Relaxed surfaces of Zn3Ag (P-4m2)

Miller indices refer to the conventional cell with roughly a = 5.0 Å, c = 7.1 Å. A slab's termination, or an adsorbate's site, needn't be the most stable one. Unless it was free, the lattice is the bulk crystal's, which may come from another functional.

A (100) slab (9 Ag and 27 Zn atoms), relaxed in r2SCAN with the first 12 atoms held:
36
Lattice="5.0157 0 0 0 7.0799 0 0 0 28.1937" pbc="T T F"
Zn 0 0 12.216
Ag 2.508 1.745 12.216
Zn 1.253 4.425 12.216
Zn 3.762 4.425 12.216
Zn 0 2.655 13.469
Zn 2.508 6.193 13.47
Zn 1.255 0.887 14.723
Zn 3.761 0.887 14.723
Ag 2.508 3.54 14.723
Ag 0 5.335 14.723
Zn 0 2.655 15.978
Zn 2.508 6.193 15.977
Ag 2.508 2.111 7.406
Zn 1.244 4.518 7.506
Zn 3.771 4.518 7.506
Zn 0 6.848 7.552
Zn 2.508 6.627 7.732
Zn 0 2.384 7.906
Zn 1.254 0.889 9.687
Zn 3.762 0.889 9.687
Ag 2.508 3.555 9.892
Ag 0 5.403 9.956
Zn 0 2.746 10.789
Zn 2.508 6.152 10.82
Zn 0 6.921 17.113
Ag 2.508 1.829 17.152
Zn 1.253 4.409 17.432
Zn 3.762 4.409 17.432
Zn 0 2.152 18.407
Zn 2.508 6.554 18.434
Ag 0 5.641 19.695
Ag 2.508 3.201 19.754
Zn 1.259 0.868 20.373
Zn 3.757 0.868 20.373
Zn 0 3.274 20.697
Zn 2.508 5.563 20.75

A (001) slab (12 Ag and 36 Zn atoms), relaxed in r2SCAN:
48
Lattice="7.0932 0 0 0 7.0932 0 0 0 28.5597" pbc="T T F"
Zn 0 0 7.7
Zn 4.559 0.653 7.954
Zn 6.44 2.534 7.954
Zn 0.653 4.559 7.954
Zn 2.534 6.44 7.954
Ag 1.81 1.81 8.921
Ag 5.283 5.283 8.921
Zn 4.413 2.68 9.504
Zn 2.68 4.413 9.504
Zn 6.147 0.946 10.008
Zn 0.946 6.147 10.008
Ag 3.547 0 10.793
Ag 0 3.547 10.793
Zn 2.67 2.67 11.44
Zn 4.424 4.424 11.44
Zn 0.894 0.894 11.701
Zn 6.2 6.2 11.701
Ag 5.31 1.784 12.579
Ag 1.784 5.31 12.579
Zn 2.763 0.987 13.378
Zn 0.987 2.763 13.378
Zn 6.106 4.33 13.378
Zn 4.33 6.106 13.378
Zn 0 0 14.298
Zn 3.547 3.547 14.262
Zn 4.534 0.783 15.182
Zn 6.31 2.559 15.182
Zn 0.783 4.534 15.182
Zn 2.559 6.31 15.182
Ag 1.763 1.763 15.981
Ag 5.33 5.33 15.981
Zn 4.44 2.653 16.859
Zn 2.653 4.44 16.859
Zn 6.216 0.877 17.12
Zn 0.877 6.216 17.12
Ag 3.547 0 17.766
Ag 0 3.547 17.766
Zn 2.6 2.6 18.552
Zn 4.493 4.493 18.552
Zn 0.867 0.867 19.056
Zn 6.226 6.226 19.056
Ag 5.357 1.737 19.639
Ag 1.737 5.357 19.639
Zn 2.894 1.013 20.606
Zn 1.013 2.894 20.606
Zn 6.081 4.2 20.606
Zn 4.2 6.081 20.606
Zn 3.547 3.547 20.86

A (113) slab (18 Ag and 54 Zn atoms), relaxed in r2SCAN with the first 27 atoms held:
72
Lattice="7.0932 0 0 3.5466 12.7801 0 0 0 25.9424" pbc="T T F"
Zn 6.207 4.655 10.883
Zn 7.979 11.043 10.883
Ag 3.547 5.883 11.129
Zn 0.886 0.723 11.376
Zn 6.207 7.111 11.375
Ag 8.867 8.354 11.641
Zn 4.433 3.178 11.866
Zn 6.207 9.568 11.864
Zn 3.547 10.797 12.112
Zn 7.979 5.636 12.357
Zn 6.207 12.026 12.359
Ag 5.32 0.46 12.582
Zn 2.66 1.702 12.848
Zn 4.433 8.091 12.848
Ag 7.093 2.93 13.094
Zn 2.66 4.159 13.34
Zn 7.979 10.55 13.341
Ag 5.32 5.401 13.606
Zn 0.886 0.225 13.831
Zn 2.661 6.615 13.829
Zn 7.093 7.844 14.077
Zn 4.433 2.683 14.322
Zn 2.661 9.073 14.324
Ag 5.32 10.287 14.547
Zn 7.979 5.138 14.812
Zn 9.754 11.53 14.813
Ag 7.093 12.758 15.059
Zn 6.099 10.434 7.258
Ag 3.724 11.596 7.532
Zn 4.426 8.839 7.722
Zn 2.646 0.112 7.789
Zn 8.187 11.392 8.045
Ag 5.044 1.245 8.053
Zn 2.724 2.59 8.294
Zn 0.569 1.324 8.41
Zn 7.471 3.881 8.545
Zn 4.934 3.823 8.587
Zn 2.754 5.052 8.611
Ag 5.222 6.451 8.79
Zn 2.628 7.503 8.844
Ag 7.101 8.826 9.204
Zn 9.688 9.922 9.347
Zn 7.826 6.193 9.609
Ag 5.289 11.274 9.945
Zn 9.79 12.442 9.917
Zn 3.541 0.896 10.374
Zn 6.183 2.188 10.392
Zn 4.436 8.611 10.353
Ag 1.803 3.379 10.832
Zn 4.682 7.465 15.298
Zn 6.168 1.253 15.468
Ag 1.697 2.454 15.464
Zn 3.492 4.844 15.707
Zn 7.802 10.074 15.738
Zn 6.11 3.781 15.798
Zn 4.659 12.384 16.207
Ag 8.803 7.504 16.371
Ag 3.824 9.632 16.877
Zn 6.617 6.046 17.054
Zn 6.285 8.493 17.077
Ag 8.82 12.27 17.432
Zn 6.341 10.898 17.723
Zn 2.87 0.618 17.815
Zn 4.046 7.14 17.783
Zn 7.455 1.4 17.944
Zn 4.97 2.099 17.901
Zn 2.034 5.474 17.981
Zn 2.478 3.019 18.113
Ag 4.606 4.647 18.11
Zn 8.654 9.689 18.098
Zn 7.155 3.841 18.228
Zn 3.99 11.622 18.554

A (111) slab (24 Ag and 72 Zn atoms), relaxed in r2SCAN with the first 32 atoms held:
96
Lattice="8.6765 0 0 2.8776 12.9471 0 0 0 27.0855" pbc="T T F"
Ag 8.68 5.831 11.572
Ag 5.781 12.304 11.572
Zn 0.711 1.29 11.957
Zn 5.051 1.291 11.957
Zn 2.151 7.765 11.957
Zn 6.488 7.763 11.957
Ag 7.216 3.232 12.353
Ag 4.316 9.705 12.353
Zn 7.219 0.318 12.749
Zn 1.429 3.555 12.749
Zn 4.319 6.792 12.749
Zn 7.206 10.029 12.749
Ag 4.302 3.87 13.135
Ag 10.079 10.343 13.135
Zn 2.151 5.821 13.544
Zn 6.488 5.821 13.542
Zn 3.589 12.295 13.542
Zn 7.929 12.294 13.544
Zn 2.878 1.289 13.939
Zn 8.655 7.762 13.939
Zn 5.768 1.613 14.335
Zn 8.657 4.848 14.334
Zn 2.869 8.086 14.335
Zn 5.757 11.322 14.334
Ag 8.68 1.945 14.742
Ag 5.781 8.418 14.742
Zn 2.151 3.879 15.128
Zn 6.488 3.877 15.128
Zn 3.589 10.351 15.128
Zn 7.929 10.352 15.128
Ag 4.316 5.819 15.524
Ag 10.094 12.293 15.524
Zn 9.447 8.002 7.473
Zn 10.239 10.672 7.523
Zn 8.127 0.21 7.696
Zn 2.819 6.21 7.675
Zn 3.176 8.708 7.752
Zn 6.307 2.125 7.938
Zn 8.804 2.672 7.88
Zn 5.588 9.099 8.11
Zn 9.212 5.259 8.272
Zn 8.635 12.497 8.257
Ag 2.702 3.642 8.565
Zn 4.889 5.346 8.617
Ag 8.065 9.854 8.615
Zn 3.84 11.096 8.555
Zn 4.056 1.285 8.846
Zn 6.255 11.81 8.832
Zn 7.142 4.269 9.15
Ag 7.24 7.087 9.149
Ag 1.464 0.756 9.291
Zn 10.184 7.128 9.722
Ag 4.297 7.629 10.088
Zn 5.1 3.19 10.182
Zn 2.205 9.678 10.159
Ag 7.219 1.146 10.257
Zn 9.256 3.371 10.35
Zn 6.172 9.807 10.459
Zn 8.725 11.592 10.876
Zn 2.926 5.149 10.95
Zn 2.951 11.885 10.985
Zn 2.911 2.291 11.054
Zn 5.835 5.451 11.065
Zn 8.653 8.774 11.076
Zn 4.29 2.883 15.941
Zn 10.104 9.37 16.034
Zn 4.266 12.604 16.045
Ag 4.219 0.029 16.134
Zn 7.174 6.138 16.149
Ag 10.044 6.499 16.2
Zn 3.852 8.305 16.625
Zn 6.485 1.795 16.743
Zn 2.094 1.932 16.762
Zn 8.651 3.924 16.815
Zn 7.895 8.381 16.826
Zn 5.689 10.651 17.128
Zn 8.548 10.981 17.385
Zn 8.606 0.901 17.733
Zn 3.011 4.091 17.806
Ag 5.685 4.429 17.799
Ag 2.859 11.065 17.951
Zn 3.797 6.388 18.331
Zn 6.208 7.009 18.482
Ag 1.963 8.348 18.546
Zn 2.126 0.105 18.633
Ag 4.368 1.742 18.551
Zn 9.454 12.94 18.815
Zn 1.458 5.665 18.931
Zn 4.477 9.021 18.954
Ag 1.007 2.932 19.094
Zn 7.004 2.516 19.193
Ag 6.988 9.474 19.18
Zn 7.775 4.914 19.315
Zn 7.125 12.085 19.255
Zn 8.475 7.408 19.563
Zn 9.445 10.339 19.649

A (211) slab (15 Ag and 45 Zn atoms), relaxed in r2SCAN with the first 18 atoms held:
60
Lattice="8.6765 0 0 -2.8776 9.5999 0 0 0 25.091" pbc="T T F"
Ag 4.338 3.931 10.674
Zn 2.899 8.731 10.674
Zn -0.002 2.621 11.477
Zn -1.442 7.422 11.476
Ag 4.353 1.301 12.285
Ag 2.874 6.126 12.27
Zn 7.226 0.877 12.545
Zn 2.166 3.278 12.545
Zn 6.503 3.278 12.544
Zn 5.786 5.678 12.545
Zn 0.726 8.079 12.545
Zn 5.066 8.077 12.544
Ag 1.439 0.441 12.812
Zn 0 5.241 12.812
Zn 4.335 3.932 13.614
Zn 2.898 8.731 13.615
Ag -0.026 2.636 14.408
Ag -1.424 7.412 14.423
Zn -2.692 9.38 7.424
Zn 2.335 0.642 7.998
Zn 6.63 0.695 8.088
Zn 6.537 3.361 8.088
Ag 2.639 3.492 8.147
Zn 4.239 7.803 8.088
Zn 4.929 5.213 8.207
Zn 0.197 2.201 8.307
Zn 0.157 4.781 8.289
Ag 1.614 8.603 8.277
Zn 2.497 6.081 8.479
Ag -1.597 7.335 8.683
Zn 4.437 1.68 8.895
Zn 0.67 6.791 10.142
Ag 8.617 0.029 10.31
Zn 6.449 1.945 10.345
Ag 7.148 4.86 10.335
Zn 4.849 6.733 10.342
Zn 2.207 1.976 10.352
Zn 0.024 9.229 10.377
Zn 1.556 4.509 10.484
Zn 1.372 6.857 14.621
Zn 5.877 1.645 14.68
Zn 2.808 2.059 14.714
Zn 6.647 4.695 14.739
Ag 4.332 6.597 14.715
Zn 2.162 4.543 14.754
Zn 0.589 9.327 14.763
Zn 5.116 9.359 14.909
Zn 0.096 4.905 16.264
Ag 2.644 8.708 16.435
Ag 4.477 4.343 16.51
Zn 0.008 1.332 16.835
Zn 6.88 3.081 16.765
Zn 4.622 1.725 16.921
Zn 0.118 7.534 16.864
Zn 2.248 5.964 17.027
Zn 6.649 5.966 17.003
Zn -2.295 8.452 16.981
Zn 2.481 0.476 17.095
Ag 1.989 3.112 17.07
Zn 4.422 6.973 17.459

A (103) slab (15 Ag and 45 Zn atoms), relaxed in r2SCAN with the first 18 atoms held:
60
Lattice="5.0157 0 0 0 16.6294 0 0 0 25.0784" pbc="T T F"
Ag 2.508 2.252 10.672
Zn 0 10.567 10.672
Zn 2.508 6.786 11.471
Zn 0 15.101 11.472
Ag 0 3.016 12.296
Ag 2.508 11.31 12.251
Zn 1.253 0.36 12.541
Zn 3.762 0.36 12.541
Zn 2.508 4.516 12.539
Zn 1.255 8.675 12.542
Zn 3.761 8.675 12.542
Zn 0 12.831 12.54
Zn 0 6.028 12.807
Ag 2.508 14.343 12.807
Zn 2.508 2.248 13.606
Zn 0 10.563 13.608
Ag 2.508 6.771 14.386
Ag 0 15.107 14.431
Zn 2.508 15.758 7.528
Zn 2.508 13.443 7.947
Zn 1.289 1.221 8.078
Zn 3.727 1.221 8.078
Zn 1.203 9.198 8.118
Zn 3.813 9.198 8.118
Ag 2.508 3.877 8.186
Zn 0 5.798 8.22
Ag 0 11.81 8.255
Zn 0 15.046 8.475
Ag 2.508 6.805 8.668
Zn 0 3.207 8.859
Zn 2.508 11.247 9.086
Zn 0 0.81 10.283
Ag 0 7.61 10.274
Zn 1.27 13.23 10.307
Zn 3.745 13.23 10.307
Ag 2.508 15.902 10.305
Zn 1.226 4.862 10.397
Zn 3.79 4.862 10.397
Zn 2.508 9.109 10.365
Zn 0 1.599 14.595
Zn 1.231 4.261 14.693
Zn 3.784 4.261 14.693
Zn 0 8.076 14.729
Ag 2.508 9.725 14.736
Zn 1.292 12.545 14.755
Zn 3.724 12.545 14.755
Zn 2.508 16.462 14.957
Ag 2.508 2.298 16.367
Zn 0 5.879 16.368
Ag 0 10.365 16.397
Zn 0 3.313 16.843
Ag 2.508 5.306 16.907
Zn 1.263 15.169 16.907
Zn 3.752 15.169 16.907
Zn 0 0.775 17.021
Zn 1.3 7.977 16.995
Zn 3.715 7.977 16.995
Zn 2.508 12.841 17.121
Zn 0 12.923 17.1
Zn 2.508 10.327 17.41

A (210) slab (30 Ag and 90 Zn atoms), relaxed in r2SCAN with the first 40 atoms held:
120
Lattice="11.2153 0 0 0 14.1597 0 0 0 25.6164" pbc="T T F"
Zn 1.122 2.655 11.126
Zn 6.728 6.193 11.126
Zn 1.122 9.735 11.126
Zn 6.728 13.273 11.126
Ag 5.608 3.54 11.687
Zn 2.804 4.425 11.686
Zn 8.412 4.425 11.687
Ag 0 5.335 11.687
Ag 5.608 10.62 11.687
Zn 2.804 11.505 11.686
Zn 8.412 11.505 11.687
Ag 0 12.415 11.687
Zn 10.093 2.655 12.248
Zn 4.487 6.193 12.247
Zn 10.093 9.735 12.248
Zn 4.487 13.273 12.247
Zn 8.972 0 12.808
Zn 0.561 0.887 12.809
Zn 6.168 0.887 12.807
Ag 3.365 1.745 12.808
Zn 8.972 7.08 12.808
Zn 0.561 7.967 12.809
Zn 6.168 7.967 12.807
Ag 3.365 8.825 12.808
Zn 7.851 2.655 13.369
Zn 2.242 6.193 13.369
Zn 7.851 9.735 13.369
Zn 2.242 13.273 13.369
Ag 1.122 3.54 13.93
Zn 3.926 4.425 13.93
Zn 9.533 4.425 13.929
Ag 6.729 5.335 13.93
Ag 1.122 10.62 13.93
Zn 3.926 11.505 13.93
Zn 9.533 11.505 13.929
Ag 6.729 12.415 13.93
Zn 5.607 2.655 14.491
Zn 0.001 6.193 14.49
Zn 5.607 9.735 14.491
Zn 0.001 13.273 14.49
Zn 10.529 10.961 7.304
Ag 8.544 12.791 7.401
Zn 8.086 10.079 7.513
Ag 3.354 10.88 7.636
Zn 5.864 12.779 7.599
Zn 4.769 7.365 7.899
Zn 4.371 0.818 8
Zn 7.252 7.712 8.011
Zn 2.43 13.501 7.991
Zn 7.024 0.843 8.057
Zn 2.426 6.723 8.114
Zn 9.698 8.247 8.116
Zn 11.099 13.379 8.076
Zn 9.542 1.238 8.234
Zn 8.047 3.302 8.385
Zn 6.527 5.333 8.385
Ag 1.16 1.606 8.532
Ag 1 8.956 8.458
Zn 5.616 9.724 8.558
Zn 0.039 6.224 8.706
Zn 5.634 2.986 8.841
Zn 1.648 4.445 9.23
Zn 1.36 11.587 9.301
Zn 8.797 5.929 9.406
Zn 7.204 11.434 9.443
Ag 10.333 3.622 9.484
Ag 4.22 5.311 9.615
Ag 4.372 12.475 9.703
Zn 3.329 2.598 9.775
Ag 10.01 10.574 9.788
Zn 3.29 9.532 9.871
Zn 9.013 13.307 9.974
Zn 10.723 0.791 10.494
Zn 5.133 0.996 10.489
Zn 5.097 8.021 10.503
Zn 10.432 7.782 10.584
Ag 7.894 1.692 10.738
Ag 7.809 8.813 10.66
Zn 2.283 0.031 10.754
Zn 2.164 7.104 10.786
Zn 4.566 0.024 14.831
Zn 4.446 7.111 14.863
Ag 10.051 8.772 14.879
Zn 7.513 0.702 15.033
Ag 10.135 1.733 14.957
Zn 1.632 0.941 15.114
Zn 7.222 7.871 15.122
Zn 1.596 8.076 15.128
Zn 8.932 6.227 15.643
Zn 3.439 2.452 15.746
Ag 7.934 3.494 15.828
Zn 3.4 9.677 15.842
Ag 2.358 5.396 15.913
Ag 2.509 12.391 16.001
Ag 7.612 10.702 16.132
Zn 10.74 4.354 16.173
Zn 9.147 13.009 16.21
Zn 5.37 4.507 16.316
Zn 5.081 11.525 16.387
Zn 1.095 10.066 16.776
Zn 6.69 13.304 16.91
Zn 1.113 2.644 17.058
Ag 5.569 8.686 17.084
Ag 5.729 1.876 17.159
Zn 9.898 10.382 17.231
Zn 0.202 12.413 17.231
Zn 8.402 8.318 17.383
Zn 8.247 1.167 17.501
Zn 6.846 6.299 17.541
Zn 4.303 13.803 17.503
Zn 10.693 0.632 17.605
Zn 4.299 6.422 17.626
Zn 2.358 7.898 17.616
Zn 10.92 7.923 17.56
Zn 1.96 0.286 17.717
Ag 3.375 3.8 17.98
Zn 0.865 5.7 18.017
Zn 9.858 2.999 18.103
Ag 9.4 5.712 18.216
Zn 7.416 3.881 18.313
